Relaxed surfaces of WMoI4 (Cmc21)

Miller indices refer to the conventional cell with roughly a = 16.3 Å, b = 12.7 Å, c = 12.7 Å. A slab's termination, or an adsorbate's site, needn't be the most stable one. Unless it was free, the lattice is the bulk crystal's, which may come from another functional.

A (100) slab (48 I, 12 Mo and 12 W atoms), relaxed in r2SCAN:
72
Lattice="12.8083 0 0 0 12.8451 0 0 0 32.4635" pbc="T T F"
I 9.59 6.419 7.414
I 3.218 12.841 7.414
I 0.545 0.883 10.105
I 4.096 2.671 10.105
I 10.479 3.755 10.111
I 6.926 5.539 10.108
I 12.263 7.306 10.105
I 8.713 9.094 10.105
I 2.329 10.178 10.111
I 5.883 11.961 10.108
W 3.211 0 10.207
W 9.597 6.423 10.207
W 4.88 0.847 12.08
Mo 2.352 1.699 12.077
I 7.579 2 12.074
I 1.196 4.413 12.064
Mo 8.738 4.729 12.08
Mo 11.289 5.569 12.077
W 7.928 7.269 12.08
Mo 10.456 8.121 12.077
I 5.229 8.423 12.074
I 11.612 10.835 12.064
Mo 4.07 11.152 12.08
Mo 1.519 11.992 12.077
W 3.207 0.001 13.938
W 9.601 6.424 13.938
I 0.537 0.881 14.045
I 10.482 3.752 14.045
I 12.271 7.304 14.045
I 2.327 10.175 14.045
I 4.089 2.677 14.05
I 6.927 5.545 14.056
I 8.72 9.099 14.05
I 5.881 11.968 14.056
I 9.609 0 15.69
I 3.199 6.423 15.69
I 3.205 0 16.773
I 9.603 6.423 16.773
I 6.941 0.881 18.419
I 10.493 2.677 18.413
I 4.077 3.752 18.419
I 0.523 5.545 18.407
I 5.867 7.304 18.419
I 2.315 9.099 18.413
I 8.731 10.175 18.419
I 12.285 11.968 18.407
W 9.611 0.001 18.526
W 3.197 6.424 18.526
W 11.284 0.847 20.384
Mo 8.756 1.699 20.387
I 1.175 2 20.39
I 7.601 4.413 20.399
Mo 2.334 4.729 20.383
Mo 4.885 5.569 20.387
W 1.524 7.269 20.384
Mo 4.052 8.121 20.387
I 11.633 8.423 20.39
I 5.208 10.835 20.399
Mo 10.474 11.152 20.383
Mo 7.923 11.992 20.387
W 9.615 0 22.257
W 3.193 6.423 22.257
I 6.949 0.883 22.358
I 10.5 2.671 22.359
I 4.075 3.755 22.353
I 0.522 5.539 22.356
I 5.859 7.306 22.358
I 2.309 9.094 22.359
I 8.733 10.178 22.353
I 12.287 11.961 22.356
I 3.186 6.419 25.049
I 9.622 12.841 25.049

A (311) slab (72 I, 18 Mo and 18 W atoms), relaxed in r2SCAN with the first 64 atoms held:
108
Lattice="16.5955 0 0 4.9996 17.4371 0 0 0 32.2272" pbc="T T F"
I 12.611 3.525 12.106
I 15.115 12.234 12.111
W 4.123 5.332 12.312
I 5.437 10.275 12.251
Mo 6.956 15.165 12.32
I 18.059 9.287 12.39
I 19.18 13.204 12.386
W 1.882 6.566 12.968
W 20.973 15.296 12.964
I 9.545 5.738 13.118
I 11.342 11.978 13.132
I 6.058 3.655 13.734
I 2.191 3.875 13.738
I 9.497 15.576 13.746
I 6.062 17.423 13.727
I 9.503 1.812 13.765
I 13.385 15.331 13.765
I 4.234 7.231 14.372
I 6.022 13.495 14.364
W 11.189 3.935 14.524
W 13.694 12.642 14.529
I 12.986 6.029 15.097
I 14.118 9.917 15.104
Mo 8.612 4.072 15.167
I 10.134 8.921 15.245
Mo 11.44 13.887 15.175
I 17.053 6.974 15.384
I 19.549 15.702 15.38
I 12.944 2.102 15.738
I 16.158 13.274 15.741
W 10.275 6.052 15.812
Mo 11.79 11.304 15.817
Mo 10.234 2.335 16.415
Mo 13.733 14.514 16.419
I 7.561 6.307 16.489
I 9.366 12.544 16.489
I 3.462 1.409 16.847
I 5.958 10.137 16.843
W 14.066 11.943 17.049
I 15.379 16.887 16.987
I 7.527 2.379 17.122
Mo 11.898 4.34 17.056
I 11.406 15.898 17.127
W 9.32 4.471 17.7
W 11.825 13.178 17.705
I 16.285 1.152 17.868
I 19.488 12.35 17.854
I 1.732 4.506 18.501
I 14.439 4.751 18.483
I 11.004 6.597 18.464
I 2.85 8.424 18.501
I 16 10.267 18.47
I 12.133 10.486 18.475
I 10.965 2.67 19.1
I 14.177 13.843 19.108
W 2.041 1.817 19.265
W 4.536 10.546 19.26
I 6.333 12.641 19.833
I 7.464 16.529 19.84
Mo 16.383 3.062 19.912
Mo 18.554 10.683 19.904
I 20.076 15.533 19.981
I 7.896 4.877 20.117
I 10.4 13.586 20.121
I 5.121 5.659 7.383
I 7.601 14.356 7.374
I 17.941 5.434 8.394
I 21.11 16.539 8.384
I 3.376 8.748 9.03
I 4.496 12.65 9.027
W 3.746 6.039 9.781
W 6.238 14.758 9.776
I 8.025 16.851 10.348
I 4.16 3.319 10.356
I 16.774 2.314 10.498
Mo 18.127 7.261 10.482
Mo 20.3 14.891 10.473
I 6.207 6.65 10.999
I 8 12.943 10.994
Mo 1.836 4.699 11.081
W 5.321 16.881 11.077
I 15.998 5.972 11.726
Mo 3.796 7.906 11.689
Mo 5.294 13.154 11.685
I 19.178 17.112 11.724
I 4.504 2.457 20.465
I 6.287 8.71 20.463
Mo 0.14 0.481 20.558
W 20.22 12.659 20.556
I 14.307 1.723 21.235
Mo 2.084 3.689 21.158
Mo 3.584 8.944 21.154
I 17.5 12.916 21.234
I 3.738 6.058 21.732
W 2.426 1.112 21.793
Mo 5.26 10.949 21.798
I 16.353 5.075 21.866
I 17.473 8.988 21.864
W 19.262 11.08 22.45
W 16.768 2.356 22.454
I 7.694 11.16 23.177
I 4.348 13.201 23.201
I 5.478 17.107 23.21
I 9.378 17.104 23.178
I 2.515 3.024 23.841
I 4.311 9.283 23.831
I 15.36 2.761 24.834
I 17.858 11.481 24.832

A (111) slab (48 I, 12 Mo and 12 W atoms), relaxed in r2SCAN with the first 32 atoms held:
72
Lattice="10.5078 0 0 2.7017 16.3741 0 0 0 30.6514" pbc="T T F"
Mo 9.233 3.956 11.866
Mo 6.877 8.889 11.859
W 8.285 1.498 12.247
W 4.374 9.692 12.239
I 1.346 4.625 12.613
I 9.044 10.503 12.605
I 8.526 6.648 12.821
W 10.777 2.056 12.924
Mo 6.38 11.296 12.937
I 3.758 12.177 13.416
I 12.529 15.835 13.433
I 6.038 0.426 13.601
I 2.128 8.619 13.593
I 8.724 3.133 14.5
I 5.918 9.012 14.49
I 1.908 1.642 15.315
I 7.087 12.847 15.336
I 3.083 5.486 16.169
I 10.797 11.347 16.185
I 6.873 5.872 17.069
I 2.977 14.053 17.076
I 5.235 2.318 17.25
I 9.694 15.016 17.252
Mo 2.617 3.204 17.726
Mo 8.736 12.428 17.739
I 11.003 7.821 17.856
I 10.457 3.992 18.059
I 7.676 9.859 18.067
W 4.625 4.802 18.424
W 11.238 12.983 18.432
W 2.134 5.59 18.81
Mo 10.293 10.527 18.819
I 7.226 2.589 7.407
I 0.32 1.279 8.232
I 5.772 11.718 8.17
I 2.992 3.997 9.14
I 9.564 12.126 9.09
I 9.715 4.945 9.294
I 7.896 8.587 9.256
Mo 8.739 2.354 9.764
Mo 5.336 9.517 9.809
I 3.218 14.091 9.88
I 2.665 10.252 10.049
I 10.391 16.153 10.105
W 0.743 2.911 10.47
W 7.337 11.097 10.451
W 4.835 11.887 10.837
Mo 10.301 0.455 10.855
I 4.807 7.125 11.113
I 6.57 3.444 11.17
I 6.894 13.656 11.522
I 2.463 0.957 11.551
I 2.109 0.844 19.137
I 6.559 13.522 19.13
I 2.452 11.036 19.507
I 4.195 7.37 19.555
Mo 4.176 2.592 19.832
Mo 9.225 14.026 19.83
W 1.663 3.396 20.213
W 8.274 11.57 20.21
I 6.333 4.238 20.611
I 11.839 14.708 20.573
I 5.799 0.374 20.794
Mo 3.664 4.977 20.855
W 10.775 12.129 20.901
I 1.105 5.909 21.413
I 9.807 9.529 21.389
I 6.023 10.48 21.54
I 9.944 2.368 21.573
I 3.228 2.772 22.489
I 8.691 13.202 22.454
I 12.285 11.894 23.252

A (201) slab (48 I, 12 Mo and 12 W atoms), relaxed in r2SCAN with the first 46 atoms held:
72
Lattice="12.8083 0 0 -6.4041 15.3101 0 0 0 33.1047" pbc="T T F"
Mo 8.745 7.663 12.231
I 1.16 7.936 12.408
I -0.517 4.445 12.5
I 0.517 11.985 12.678
W 9.613 5.231 12.874
W 3.196 12.646 13.244
I 6.938 5.896 13.434
I 5.87 13.43 13.622
I 7.584 9.932 13.703
Mo 2.323 10.218 13.888
Mo 4.879 10.907 14.335
I 3.208 4.266 14.359
I -2.331 7.419 14.426
I 2.331 14.956 14.608
I 4.058 8.316 15.001
I 2.346 0.536 15.193
I 9.612 3.688 15.25
W 1.53 12.352 15.272
Mo 4.063 13.052 15.726
I -1.16 13.324 15.903
I 0.517 9.834 15.995
I 5.887 2.063 16.173
W 3.196 10.62 16.368
W 3.209 2.725 16.738
I 5.87 11.284 16.929
I 0.534 3.508 17.116
I 11.628 0.011 17.198
Mo 4.081 0.296 17.383
Mo 1.525 0.986 17.83
I -3.208 9.654 17.854
I 2.331 12.807 17.92
I 4.074 5.034 18.103
I -4.058 13.704 18.495
I -2.346 5.925 18.687
I 3.196 9.076 18.745
W 4.874 2.431 18.767
Mo 2.341 3.13 19.221
I 7.564 3.403 19.397
I -0.517 15.222 19.49
I 6.921 7.452 19.668
W 3.209 0.698 19.863
W -3.209 8.113 20.233
I 0.534 1.363 20.424
I -0.534 8.896 20.611
I 1.18 5.399 20.692
Mo 8.727 5.685 20.877
I -3.21 8.731 7.376
I 8.736 4.999 8.237
I -0.505 6.53 9.168
W 9.614 7.253 9.738
I 6.902 7.996 10.126
Mo 10.47 4.861 10.43
Mo 7.97 5.54 10.871
I 3.189 14.204 10.872
I -2.327 9.552 11.096
I 8.749 2.916 11.463
I 4.06 10.465 11.688
W -1.514 6.964 11.779
Mo -1.535 6.379 21.334
I 4.077 2.884 21.405
I -4.077 10.424 21.582
I 10.462 3.779 22.005
I -3.187 14.488 22.2
W 7.914 7.826 22.264
Mo -2.346 8.536 22.723
I 5.41 8.894 22.948
I 6.921 5.293 22.983
W 9.591 6.089 23.373
I -0.547 6.757 23.925
I -1.083 10.647 24.077
I 8.73 8.272 24.906
I 9.585 4.57 25.723
